Relaxed structures: I41/a CaZnF4(001) on Pa-3 SrN2O6(100)

2 cells of CaZnF4(001) on 1 of SrN2O6(100), with [1-10] along [010]; the film is strained by +3.7% and +3.7% in the plane and −2.5% along its normal. The learned potential PET-MAD placed the film on the substrate, for up to three pairs of terminations. DFT then relaxed up to 6 Å on each side of the interface, with the rest of the substrate held and the rest of the film rigid, and the same atoms of each slab alone.

The interface (14 Ca, 56 F, 20 N, 60 O, 10 Sr and 14 Zn atoms), relaxed in r2SCAN+rVV10:
174
Lattice="7.684 0 0 0 7.684 0 0 0 50.4" pbc="T T F"
O 5.632 3.276 6.59
O 5.904 7.111 6.587
O 7.386 2.014 6.823
O 4.137 5.858 6.83
N 6.281 2.42 7.2
N 5.249 6.258 7.203
O 5.785 1.939 8.282
O 5.745 5.778 8.285
Sr 7.615 0.006 8.525
O 2.247 1.552 8.501
Sr 3.914 3.849 8.527
O 1.594 5.395 8.505
N 2.687 1.147 9.603
N 1.154 4.989 9.608
O 2.175 0.143 10.149
O 1.659 3.982 10.15
O 3.623 1.745 10.168
O 0.217 5.588 10.173
O 5.991 0.169 10.635
O 5.527 4.004 10.642
O 7.496 1.721 10.683
O 4.031 5.565 10.682
N 6.476 1.188 11.171
N 5.048 5.03 11.171
O 5.94 1.676 12.189
O 5.586 5.518 12.189
Sr 3.842 0 12.357
Sr 0 3.842 12.357
O 2.098 2.166 12.526
O 1.744 6.008 12.526
N 2.646 2.646 13.553
N 1.195 6.488 13.553
O 3.674 2.098 14.033
O 0.168 5.94 14.033
O 2.166 3.674 14.101
O 1.676 7.516 14.101
O 7.516 2.098 14.523
O 6.008 3.674 14.455
O 4.011 5.94 14.523
O 5.518 7.516 14.455
N 6.488 2.646 15.004
N 5.037 6.488 15.004
O 5.94 2.166 16.031
O 5.586 6.008 16.031
Sr 0 0 16.199
Sr 3.842 3.842 16.199
O 2.098 1.676 16.368
O 1.744 5.518 16.368
N 2.646 1.195 17.395
N 1.195 5.037 17.395
O 2.166 0.168 17.943
O 3.674 1.744 17.875
O 1.676 4.011 17.943
O 0.168 5.586 17.875
O 6.008 0.168 18.297
O 5.518 4.011 18.297
O 7.516 1.744 18.366
O 4.011 5.586 18.366
N 6.488 1.195 18.846
N 5.037 5.037 18.846
O 5.94 1.676 19.873
O 5.586 5.518 19.873
Sr 3.842 0 20.041
Sr 0 3.842 20.041
O 2.089 2.204 20.231
O 1.813 5.995 20.193
N 1.197 6.53 21.144
N 2.634 2.641 21.273
O 0.093 6.08 21.501
O 3.657 2.085 21.72
O 1.697 7.513 21.743
O 2.15 3.631 21.872
O 5.468 7.48 22.145
O 5.957 3.59 22.154
O 7.506 2.081 22.291
O 3.984 5.903 22.254
N 6.444 2.592 22.716
N 5.024 6.448 22.694
O 5.872 2.091 23.719
O 0.531 4.899 23.745
O 5.617 5.955 23.677
Sr 0.005 7.642 23.871
Sr 3.85 3.838 23.963
O 2.485 1.341 24.163
N 3.055 0.315 24.621
N 0.457 4.234 24.773
O 2.319 6.959 24.775
O 4.233 0.294 24.935
O 7.072 3.881 25.278
O 1.573 3.942 25.368
F 0.286 1.448 25.968
F 4.223 5.307 26.037
F 7.523 6.399 26.03
F 3.819 2.653 26.136
Zn 1.942 2.233 26.738
Ca 5.949 2.208 26.934
Zn 5.828 5.962 26.852
Ca 2.112 5.945 26.965
F 5.524 0.031 27.649
F 2.477 0.511 27.595
F 6.284 4.341 27.838
F 1.808 3.8 27.947
F 7.517 1.933 28.615
F 3.71 5.788 28.638
F 4.472 2.418 28.71
F 0.578 6.269 28.661
Zn 0.168 0.262 29.538
Ca 3.999 0.286 29.498
Ca 0.165 4.107 29.576
Zn 4.002 4.09 29.566
F 1.854 0.641 30.422
F 6.161 7.6 30.421
F 2.344 3.805 30.535
F 5.679 4.458 30.497
F 4.251 1.867 31.266
F 7.587 2.52 31.262
F 0.409 5.709 31.266
F 3.745 6.362 31.262
Ca 2.077 2.195 32.213
Zn 5.92 2.196 32.215
Zn 2.078 6.038 32.215
Ca 5.919 6.037 32.213
F 1.743 0.022 33.161
F 6.241 0.529 33.165
F 5.585 3.864 33.161
F 2.399 4.371 33.165
F 3.665 1.941 33.927
F 0.476 2.45 33.922
F 7.507 5.783 33.927
F 4.318 6.293 33.922
Ca 0.155 0.275 34.875
Zn 3.998 0.274 34.877
Zn 0.156 4.116 34.877
Ca 3.997 4.117 34.875
F 5.666 0.598 35.827
F 6.17 3.787 35.822
F 1.824 4.44 35.827
F 2.328 7.629 35.822
F 0.409 1.867 36.589
F 3.745 2.52 36.585
F 4.251 5.709 36.589
F 7.587 6.362 36.585
Zn 2.078 2.196 37.538
Ca 5.919 2.195 37.537
Ca 2.077 6.037 37.537
Zn 5.92 6.038 37.538
F 5.585 0.022 38.484
F 2.399 0.529 38.488
F 1.743 3.864 38.484
F 6.241 4.371 38.488
F 7.481 1.965 39.293
F 4.346 2.427 39.289
F 3.639 5.807 39.293
F 0.504 6.269 39.289
Zn 0.153 0.275 40.189
Ca 3.995 0.275 40.244
Ca 0.153 4.117 40.244
Zn 3.995 4.117 40.189
F 1.83 0.654 41.076
F 2.316 3.73 41.072
F 5.672 4.496 41.076
F 6.158 7.572 41.072
F 4.221 1.877 42.048
F 7.612 2.512 42.049
F 0.379 5.719 42.048
F 3.77 6.354 42.049
Ca 2.074 2.194 42.805
Ca 5.916 6.036 42.805
Zn 5.917 2.196 43.013
Zn 2.075 6.038 43.013
F 1.937 0.105 43.745
F 6.053 0.444 43.746
F 5.779 3.947 43.745
F 2.211 4.286 43.746

The strained slab of I41/a CaZnF4(001) alone (14 Ca, 56 F and 14 Zn atoms), relaxed in r2SCAN+rVV10:
84
Lattice="7.684 0 0 0 7.684 0 0 0 32" pbc="T T F"
F 0.345 2.069 7.154
F 3.838 2.349 7.155
F 4.187 5.911 7.154
F 7.68 6.191 7.155
Zn 2.091 2.208 7.891
Zn 5.933 6.05 7.891
Ca 5.934 2.209 8.08
Ca 2.092 6.051 8.08
F 5.616 0.07 8.832
F 2.41 0.505 8.832
F 1.774 3.912 8.832
F 6.252 4.347 8.832
F 7.482 1.962 9.802
F 4.391 2.454 9.805
F 3.64 5.804 9.802
F 0.549 6.296 9.805
Ca 4.016 0.286 10.637
Ca 0.174 4.128 10.637
Zn 0.174 0.288 10.698
Zn 4.016 4.13 10.698
F 1.868 0.638 11.582
F 2.324 3.773 11.582
F 5.71 4.48 11.582
F 6.165 7.615 11.582
F 4.27 1.876 12.39
F 7.605 2.53 12.386
F 0.428 5.718 12.39
F 3.763 6.372 12.386
Ca 2.095 2.205 13.338
Zn 5.939 2.206 13.339
Zn 2.097 6.048 13.339
Ca 5.938 6.047 13.338
F 1.762 0.032 14.285
F 6.26 0.539 14.289
F 5.604 3.874 14.285
F 2.418 4.381 14.289
F 0.495 2.46 15.046
F 4.337 6.302 15.046
F 3.684 1.951 15.052
F 7.526 5.793 15.052
Ca 0.174 0.284 15.999
Zn 4.016 0.284 16.002
Zn 0.174 4.126 16.002
Ca 4.016 4.126 15.999
F 6.189 3.797 16.947
F 2.347 7.639 16.947
F 5.684 0.607 16.951
F 1.842 4.449 16.951
F 0.428 1.876 17.713
F 3.763 2.53 17.709
F 4.27 5.718 17.713
F 7.605 6.372 17.709
Zn 2.097 2.206 18.662
Ca 5.938 2.205 18.661
Ca 2.095 6.047 18.661
Zn 5.939 6.048 18.662
F 5.604 0.032 19.608
F 2.418 0.539 19.613
F 1.762 3.874 19.608
F 6.26 4.381 19.613
F 7.5 1.974 20.417
F 4.365 2.437 20.414
F 3.658 5.816 20.417
F 0.523 6.279 20.414
Zn 0.172 0.285 21.314
Zn 4.014 4.127 21.314
Ca 4.013 0.285 21.368
Ca 0.171 4.127 21.368
F 1.849 0.664 22.2
F 2.335 3.74 22.197
F 5.691 4.506 22.2
F 6.177 7.582 22.197
F 4.24 1.887 23.173
F 7.631 2.522 23.173
F 0.398 5.729 23.173
F 3.789 6.364 23.173
Ca 2.093 2.204 23.929
Ca 5.935 6.046 23.929
Zn 5.935 2.206 24.138
Zn 2.094 6.048 24.138
F 1.956 0.115 24.87
F 6.072 0.454 24.87
F 5.798 3.957 24.87
F 2.23 4.296 24.87
